Relaxed crystal structures

ZnIn2S4 (Imma), relaxed in r2SCAN+rVV10:
{"group": "Imma", "cell": {"a": 7.56, "b": 7.469, "c": 10.642}, "sites": [["Zn", "4a", 0, 0, 0], ["In", "4d", 0.25, 0.25, 0.75], ["In", "4e", 0, 0.25, 0.3855], ["S", "8h", 0, -0.0099, 0.2386], ["S", "8i", 0.2221, 0.25, -0.0073]]}

Ca4ZnInS4 (I4/mmm), relaxed in r2SCAN+rVV10:
{"group": "I4/mmm", "cell": {"a": 3.949, "c": 31.411}, "sites": [["Zn", "2a", 0, 0, 0], ["In", "2b", 0, 0, 0.5], ["S", "4e", 0, 0, 0.1129], ["Ca", "4e", 0, 0, 0.2041], ["S", "4e", 0, 0, 0.2951], ["Ca", "4e", 0, 0, 0.3845]]}

Ca4CdZnS4 (I4/mmm), relaxed in r2SCAN+rVV10:
{"group": "I4/mmm", "cell": {"a": 3.955, "c": 30.229}, "sites": [["Zn", "2a", 0, 0, 0], ["Cd", "2b", 0, 0, 0.5], ["S", "4e", 0, 0, 0.1077], ["Ca", "4e", 0, 0, 0.2024], ["S", "4e", 0, 0, 0.2968], ["Ca", "4e", 0, 0, 0.3894]]}

YZnInS4 (Imma), relaxed in r2SCAN+rVV10:
{"group": "Imma", "cell": {"a": 7.664, "b": 7.581, "c": 10.9}, "sites": [["Zn", "4a", 0, 0, 0], ["Y", "4d", 0.25, 0.25, 0.75], ["In", "4e", 0, 0.25, 0.385], ["S", "8h", 0, -0.0021, 0.2406], ["S", "8i", 0.2201, 0.25, -0.0011]]}

Na2ZnIn2S5 (P-1), relaxed in r2SCAN+rVV10:
{"group": "P-1", "cell": {"a": 7.716, "b": 6.669, "c": 8.58, "alpha": 81.91, "beta": 75.04, "gamma": 105.88}, "sites": [["Zn", "1a", 0, 0, 0], ["Zn", "1d", 0.5, 0, 0], ["In", "2i", 0.601, 0.8018, 0.3915], ["In", "2i", 0.1867, 0.6247, 0.7973], ["Na", "2i", 0.3016, 0.4086, 0.1951], ["Na", "2i", 0.8971, 0.1991, 0.5973], ["S", "2i", 0.1228, 0.6941, 0.0912], ["S", "2i", 0.7345, 0.4937, 0.4804], ["S", "2i", 0.3579, 0.2397, 0.9104], ["S", "2i", 0.9403, 0.0796, 0.2869], ["S", "2i", 0.534, 0.8845, 0.694]]}

Li2ZnIn2S5 (P-1), relaxed in r2SCAN+rVV10:
{"group": "P-1", "cell": {"a": 7.393, "b": 6.409, "c": 8.29, "alpha": 82.48, "beta": 77.05, "gamma": 106.7}, "sites": [["Zn", "1a", 0, 0, 0], ["Zn", "1d", 0.5, 0, 0], ["In", "2i", 0.6073, 0.8023, 0.3933], ["In", "2i", 0.196, 0.6022, 0.802], ["Li", "2i", 0.301, 0.4102, 0.1942], ["Li", "2i", 0.9061, 0.193, 0.5918], ["S", "2i", 0.153, 0.7098, 0.0939], ["S", "2i", 0.7453, 0.4948, 0.496], ["S", "2i", 0.345, 0.286, 0.9056], ["S", "2i", 0.9506, 0.0978, 0.294], ["S", "2i", 0.5477, 0.9015, 0.7062]]}

Na2ZnIn2S5 (C2/m), relaxed in r2SCAN+rVV10:
{"group": "I2/m", "cell": {"a": 8.544, "b": 5.467, "c": 8.416, "beta": 87.82}, "sites": [["Zn", "2a", 0, 0, 0], ["Na", "4i", 0.1966, 0, 0.402], ["In", "4i", 0.4093, 0, 0.8018], ["S", "2b", 0, 0.5, 0], ["S", "4i", 0.313, 0, 0.091], ["S", "4i", 0.1069, 0, 0.7388]]}

NaZnIn2S4 (R-3m), relaxed in r2SCAN+rVV10:
{"group": "R-3m", "cell": {"a": 3.782, "c": 37.977}, "sites": [["Zn", "3a", 0, 0, 0], ["Na", "3b", 0, 0, 0.5], ["In", "6c", 0, 0, 0.2531], ["S", "6c", 0, 0, 0.1184], ["S", "6c", 0, 0, 0.37]]}

Li2ZnIn2S5 (P-1), relaxed in r2SCAN:
{"group": "P-1", "cell": {"a": 7.43, "b": 6.436, "c": 8.336, "alpha": 82.43, "beta": 76.99, "gamma": 106.67}, "sites": [["Zn", "1a", 0, 0, 0], ["Zn", "1d", 0.5, 0, 0], ["In", "2i", 0.6072, 0.8024, 0.3931], ["In", "2i", 0.1959, 0.6024, 0.8019], ["Li", "2i", 0.3008, 0.41, 0.1933], ["Li", "2i", 0.9065, 0.1918, 0.5913], ["S", "2i", 0.1522, 0.7091, 0.0929], ["S", "2i", 0.7442, 0.4946, 0.4947], ["S", "2i", 0.3444, 0.2845, 0.9054], ["S", "2i", 0.9493, 0.0974, 0.2943], ["S", "2i", 0.5466, 0.9014, 0.7062]]}

Li2ZnIn2S5 (P-1), relaxed in LDA:
{"group": "P-1", "cell": {"a": 7.27, "b": 6.325, "c": 8.164, "alpha": 82.47, "beta": 77.25, "gamma": 106.7}, "sites": [["Zn", "1a", 0, 0, 0], ["Zn", "1d", 0.5, 0, 0], ["In", "2i", 0.6077, 0.8028, 0.3937], ["In", "2i", 0.1961, 0.6018, 0.8021], ["Li", "2i", 0.3019, 0.4128, 0.1939], ["Li", "2i", 0.9064, 0.1933, 0.5908], ["S", "2i", 0.1546, 0.7129, 0.0947], ["S", "2i", 0.7473, 0.4944, 0.4979], ["S", "2i", 0.3447, 0.2847, 0.9074], ["S", "2i", 0.9541, 0.0982, 0.2931], ["S", "2i", 0.5499, 0.9015, 0.7074]]}
